Relaxed surfaces of Ba3Sr4O7 (R-3m)

Miller indices refer to the conventional cell with roughly a = 3.8 Å, c = 64.4 Å. A slab's termination, or an adsorbate's site, needn't be the most stable one. Unless it was free, the lattice is the bulk crystal's, which may come from another functional.

A (0 1 -1 14) slab (12 Ba, 28 O and 16 Sr atoms), relaxed in r2SCAN+rVV10:
56
Lattice="3.7412 0 0 0 26.3152 0 0 0 23.95" pbc="T T F"
Ba 1.871 2.044 7.9
Ba 1.871 13.199 7.905
Ba 1.871 20.77 7.881
O 0 0.026 8.063
Sr 1.871 9.357 8.119
O 0 11.198 8.107
O 0 15.136 8.137
Sr 1.871 16.936 8.09
O 0 18.77 8.08
O 0 22.707 8.109
Sr 1.871 24.507 8.06
O 0 3.969 8.174
Sr 1.871 5.757 8.175
O 0 7.552 8.216
O 1.871 16.868 10.547
O 1.871 24.43 10.52
Ba 0 0.126 10.624
O 1.871 2.098 10.572
O 1.871 9.308 10.579
O 1.871 13.29 10.595
Sr 0 15.071 10.627
O 1.871 20.853 10.567
Sr 0 22.633 10.6
Sr 0 3.884 10.67
O 1.871 5.717 10.668
Sr 0 7.529 10.688
Ba 0 11.333 10.676
Ba 0 18.892 10.653
Sr 1.871 2.032 13.262
O 0 3.845 13.282
Sr 1.871 5.677 13.28
Ba 1.871 9.435 13.326
Sr 1.871 13.243 13.35
Ba 1.871 16.984 13.297
Sr 1.871 20.806 13.323
Ba 1.871 24.544 13.274
O 0 0.253 13.371
O 0 7.463 13.378
O 0 11.447 13.43
O 0 15.024 13.383
O 0 19.009 13.403
O 0 22.587 13.355
O 1.871 2.009 15.734
Sr 0 0.205 15.831
Sr 0 3.804 15.775
O 1.871 5.592 15.776
O 1.871 13.169 15.841
O 1.871 20.741 15.813
O 1.871 24.678 15.843
O 1.871 9.535 15.887
Sr 0 11.369 15.89
O 1.871 17.107 15.87
Sr 0 18.94 15.86
Ba 0 22.677 16.045
Ba 0 7.517 16.05
Ba 0 15.106 16.069

A (0 1 -1 11) slab (24 Ba, 56 O and 32 Sr atoms), relaxed in r2SCAN+rVV10:
112
Lattice="7.4823 0 0 1.8706 24.597 0 0 0 27.148" pbc="T T F"
Ba 1.871 23.986 7.561
O 3.526 22.344 8.152
O 7.699 22.345 8.152
Sr 5.612 20.84 8.352
Sr 1.871 20.567 8.489
Ba 1.871 16.99 8.647
Ba 5.612 17.07 8.626
O 3.791 18.902 8.678
O 7.434 18.902 8.678
O 3.727 15.056 9.069
O 7.497 15.056 9.069
Sr 1.871 13.26 9.272
Sr 5.612 13.278 9.264
O 3.741 11.493 9.556
O 7.483 11.493 9.555
Sr 1.871 9.722 9.697
Sr 5.612 9.728 9.697
Ba 1.87 6.026 9.799
Ba 5.613 6.028 9.799
O 3.742 7.956 9.878
O 7.482 7.953 9.879
O 7.483 0.433 9.964
O 3.741 4.04 10.151
O 7.483 4.059 10.171
Sr 1.89 2.235 10.34
Sr 5.593 2.236 10.339
Ba 3.784 23.124 10.602
Ba 7.44 23.124 10.602
O 3.742 0.527 10.678
O 5.612 21.091 10.811
O 1.871 21.015 10.948
Sr 3.757 19.257 11.151
Sr 7.467 19.257 11.151
O 1.871 17.436 11.289
O 5.612 17.453 11.401
Ba 3.74 15.517 11.587
Ba 7.484 15.517 11.587
O 1.871 13.501 11.739
O 5.612 13.499 11.717
Sr 3.742 11.751 12.015
Sr 7.481 11.75 12.015
O 1.869 9.947 12.18
O 5.614 9.949 12.184
Sr 3.741 8.136 12.371
Sr 7.482 8.134 12.37
O 1.881 6.345 12.458
O 5.602 6.345 12.457
Ba 3.742 4.396 12.708
Ba 7.482 4.396 12.713
O 1.831 2.371 12.801
O 5.651 2.371 12.801
Sr 3.741 0.624 13.14
Sr 7.482 0.612 13.221
O 3.705 23.462 13.383
O 7.518 23.462 13.383
Ba 1.871 21.453 13.563
Ba 5.612 21.482 13.585
O 3.777 19.472 13.765
O 7.446 19.472 13.765
Sr 5.612 17.726 13.927
Sr 1.87 17.714 14.008
O 3.78 15.967 14.347
O 7.443 15.967 14.347
Ba 1.87 13.942 14.44
Ba 5.612 13.942 14.435
O 3.731 11.992 14.69
O 7.492 11.992 14.691
Sr 1.87 10.202 14.777
Sr 5.612 10.204 14.778
O 3.743 8.391 14.968
O 7.48 8.388 14.964
Sr 1.869 6.587 15.133
Sr 5.613 6.587 15.133
O 3.741 4.837 15.409
O 7.482 4.838 15.431
Ba 1.872 2.821 15.561
Ba 5.61 2.821 15.561
O 7.482 0.885 15.747
O 3.741 0.902 15.859
Sr 3.725 23.678 15.997
Sr 7.498 23.678 15.997
O 5.611 21.919 16.2
O 1.87 21.844 16.337
O 1.87 17.811 16.47
Ba 3.698 19.81 16.546
Ba 7.525 19.81 16.546
Sr 3.722 16.102 16.809
Sr 7.501 16.102 16.809
O 1.871 14.298 16.997
O 5.611 14.279 16.977
O 5.611 17.905 17.184
O 1.87 10.382 17.27
O 5.612 10.385 17.269
Ba 3.742 12.312 17.349
Ba 7.481 12.31 17.349
Sr 3.74 8.615 17.451
Sr 7.482 8.61 17.451
O 1.87 6.845 17.592
O 5.611 6.845 17.593
Sr 3.741 5.077 17.876
Sr 7.482 5.059 17.884
O 1.885 3.282 18.079
O 5.597 3.282 18.079
Ba 3.741 1.348 18.501
Ba 7.482 1.268 18.522
O 3.692 24.032 18.47
O 7.531 24.032 18.47
Sr 5.611 22.368 18.659
Sr 1.87 22.094 18.796
O 3.956 20.59 18.996
O 7.266 20.59 18.996
Ba 5.611 18.949 19.587

A (0001) slab (6 Ba, 14 O and 8 Sr atoms), relaxed in r2SCAN+rVV10:
28
Lattice="3.7412 0 0 0 6.4799 0 0 0 37.3379" pbc="T T F"
Ba 0 6.212 8.225
O 1.871 0.795 9.447
O 0 4.514 9.766
Sr 0 2.26 10.838
Sr 1.871 5.383 11.157
O 1.871 3.168 12.366
O 0 0.027 12.545
Ba 1.871 1.124 14.076
Ba 0 4.307 14.144
O 1.871 5.374 15.729
O 0 2.176 15.796
Sr 0 0.009 17.199
Sr 1.871 3.234 17.23
O 1.871 1.08 18.669
O 0 4.32 18.669
Sr 0 2.151 20.139
Sr 1.871 5.406 20.108
O 0 6.464 21.541
O 1.871 3.266 21.609
Ba 0 4.333 23.194
Ba 1.871 1.036 23.262
O 0 2.132 24.793
O 1.871 5.472 24.972
Sr 1.871 3.257 26.181
Sr 0 6.38 26.5
O 0 4.126 27.571
O 1.871 1.365 27.891
Ba 0 2.428 29.113

A (0 1 -1 14) slab (18 Ba, 42 O and 24 Sr atoms), relaxed in r2SCAN+rVV10 with the first 28 atoms held:
84
Lattice="3.7412 0 0 0 26.3152 0 0 0 29.2535" pbc="T T F"
O 0 7.47 13.204
O 0 15.035 13.236
Sr 1.871 2.039 13.349
O 0 3.85 13.301
Sr 1.871 5.661 13.253
Ba 1.871 9.442 13.268
O 0 11.415 13.334
Sr 1.871 13.225 13.284
Ba 1.871 17.007 13.301
Sr 1.871 20.79 13.317
O 0 22.6 13.268
Ba 1.871 24.572 13.333
O 0 0.229 13.398
O 0 18.98 13.366
Sr 0 3.799 15.904
O 1.871 5.609 15.855
Ba 0 7.581 15.92
Sr 0 11.363 15.936
O 1.871 13.173 15.888
O 1.871 20.738 15.92
Sr 0 0.177 16.001
O 1.871 1.988 15.953
O 1.871 9.553 15.985
Ba 0 15.146 15.953
O 1.871 17.118 16.018
Sr 0 18.929 15.969
Ba 0 22.711 15.985
O 1.871 24.683 16.05
Ba 1.871 2.028 7.932
Ba 1.871 13.21 7.862
Ba 1.871 20.79 7.897
O 0 11.194 8.037
O 0 0.027 8.1
Sr 1.871 9.348 8.067
O 0 15.149 8.1
Sr 1.871 16.951 8.077
O 0 18.783 8.063
O 0 22.722 8.138
Sr 1.871 24.515 8.113
O 0 3.944 8.183
Sr 1.871 5.736 8.159
O 0 7.537 8.162
O 1.871 2.099 10.649
Sr 0 7.519 10.645
O 1.871 9.315 10.552
Ba 0 11.332 10.604
O 1.871 13.284 10.566
Sr 0 15.078 10.607
O 1.871 16.886 10.56
Ba 0 18.899 10.638
O 1.871 20.853 10.602
Sr 0 22.643 10.646
O 1.871 24.451 10.597
Ba 0 0.14 10.674
Sr 0 3.874 10.687
O 1.871 5.696 10.656
O 0 0.142 18.597
Sr 1.871 1.964 18.566
O 0 3.739 18.604
Ba 1.871 5.698 18.58
Sr 1.871 9.51 18.608
Ba 1.871 13.255 18.616
Sr 1.871 17.075 18.647
Ba 1.871 20.821 18.649
Sr 1.871 24.635 18.609
O 0 7.702 18.657
O 0 11.301 18.652
O 0 15.267 18.694
O 0 18.869 18.688
O 0 22.838 18.701
Sr 0 0.103 21.095
O 1.871 1.895 21.07
Sr 0 7.639 21.141
O 1.871 9.431 21.116
O 1.871 24.616 21.091
O 1.871 5.811 21.154
O 1.871 13.371 21.191
Sr 0 15.203 21.176
O 1.871 17.005 21.153
O 1.871 20.959 21.217
Sr 0 22.806 21.186
Ba 0 3.81 21.321
Ba 0 11.363 21.356
Ba 0 18.943 21.391
